Relaxed structures: Ge/Si0.15625Ge0.71875Sn0.125 on Si0.03Ge0.97(001)

Each layer is strained to the substrate's lattice, and an alloy is one quasirandom cell.

Bulk Si0.15625Ge0.71875Sn0.125, strained in its (001) plane (23 Ge, 5 Si and 4 Sn atoms), relaxed in r2SCAN+rVV10:
32
Lattice="7.9818 0 0 0 7.9818 0 0 0 11.5756" pbc="T T T"
Si 4.055 0.011 0.74
Ge 4.019 3.983 0.706
Ge 7.951 4.018 0.805
Sn 7.939 7.936 0.838
Ge 2.019 3.899 2.138
Ge 2.145 0.106 2.184
Ge 5.957 3.99 2.22
Si 5.854 0.003 2.269
Si 2.028 2.005 3.622
Ge 5.954 1.976 3.619
Ge 5.937 6.009 3.646
Sn 2.027 5.985 3.657
Ge 0.008 1.988 5.002
Ge 3.981 1.982 5.058
Ge 7.885 5.998 5.124
Ge 4.075 6.009 5.179
Si 4.014 0.019 6.483
Ge 7.951 0.033 6.507
Ge 4.02 3.976 6.473
Ge 7.947 3.962 6.501
Ge 2.04 0.055 7.837
Ge 2.031 3.933 7.846
Ge 5.941 3.99 7.946
Ge 5.935 7.98 7.935
Ge 2.125 1.994 9.292
Ge 5.879 1.997 9.304
Sn 2.04 5.984 9.423
Ge 5.929 5.978 9.424
Sn 0.001 2.059 10.732
Ge 4.022 1.964 10.852
Ge 7.89 5.901 10.872
Si 4.076 6.02 10.974

A superlattice of the two layers (82 Ge, 8 Si and 6 Sn atoms), relaxed in r2SCAN:
96
Lattice="7.9818 0 0 0 7.9818 0 0 0 34.3303" pbc="T T T"
Ge 3.997 0.039 0.716
Ge 7.966 0.031 0.685
Ge 7.961 3.97 0.659
Ge 4.007 3.958 0.761
Ge 1.984 0.007 2.107
Ge 5.99 0.046 2.131
Ge 1.97 3.994 2.106
Ge 6.009 3.954 2.144
Ge 1.98 2.001 3.53
Ge 1.984 5.99 3.524
Ge 5.993 5.993 3.51
Ge 5.997 1.997 3.587
Ge 3.992 5.988 4.933
Ge 7.976 5.992 4.947
Ge 0.012 1.998 4.978
Ge 3.976 2.002 4.957
Ge 0.002 4.001 6.375
Ge 3.987 4 6.368
Ge 0.003 7.978 6.372
Ge 3.987 7.98 6.364
Ge 5.989 0.001 7.78
Ge 1.996 3.999 7.79
Ge 5.985 3.995 7.786
Ge 1.993 7.979 7.784
Ge 1.993 1.994 9.199
Ge 5.991 1.994 9.2
Ge 1.993 5.992 9.2
Ge 5.991 5.991 9.201
Ge 0.002 1.999 10.629
Ge 3.992 1.984 10.608
Ge 0.005 5.985 10.623
Ge 3.989 5.999 10.602
Ge 3.988 3.996 11.988
Ge 0.005 7.977 12.043
Ge 3.991 7.976 12.04
Ge 0.008 3.997 12.055
Ge 2.036 3.99 13.445
Ge 5.952 4.008 13.421
Ge 2 7.98 13.466
Ge 5.988 7.966 13.455
Ge 5.96 2.012 14.814
Ge 2.028 2.003 14.874
Ge 2.028 5.975 14.876
Ge 5.965 5.969 14.887
Ge 7.955 2.076 16.187
Ge 0.014 5.895 16.246
Ge 4.028 1.962 16.313
Ge 3.989 6.017 16.363
Sn 7.951 0.021 17.725
Ge 4.002 3.965 17.724
Ge 7.97 3.957 17.71
Si 4.034 0.023 17.755
Ge 1.994 3.863 19.117
Ge 2.111 0.132 19.159
Ge 5.984 3.99 19.163
Si 5.883 7.977 19.211
Si 2.017 2.001 20.623
Ge 5.965 1.973 20.567
Sn 1.998 5.981 20.594
Ge 5.967 6.006 20.594
Ge 3.993 1.979 22.017
Ge 7.98 1.984 21.981
Ge 4.072 6.006 22.097
Ge 7.888 5.994 22.1
Si 4.018 0.006 23.427
Ge 4.024 3.983 23.423
Ge 7.95 0.028 23.478
Ge 7.944 3.96 23.472
Ge 2.048 0.049 24.79
Ge 2.036 3.935 24.806
Ge 5.938 3.994 24.91
Ge 5.929 7.972 24.893
Ge 2.129 1.989 26.245
Ge 5.876 1.992 26.259
Sn 2.041 5.986 26.387
Ge 5.928 5.979 26.387
Sn 0.002 2.046 27.688
Ge 4.022 1.962 27.808
Ge 7.887 5.909 27.835
Si 4.079 6.02 27.934
Ge 4.021 3.982 29.234
Si 4.057 0.012 29.272
Ge 7.947 4.015 29.326
Sn 7.935 7.934 29.395
Ge 2.157 0.099 30.722
Ge 2.017 3.907 30.653
Ge 5.957 3.985 30.75
Si 5.839 0.007 30.818
Si 2.03 2.017 32.131
Ge 5.947 1.984 32.172
Sn 2.04 5.976 32.198
Ge 5.919 6.001 32.179
Ge 0.031 1.986 33.518
Ge 3.952 2.026 33.593
Ge 7.878 6.005 33.63
Ge 4.077 5.966 33.745
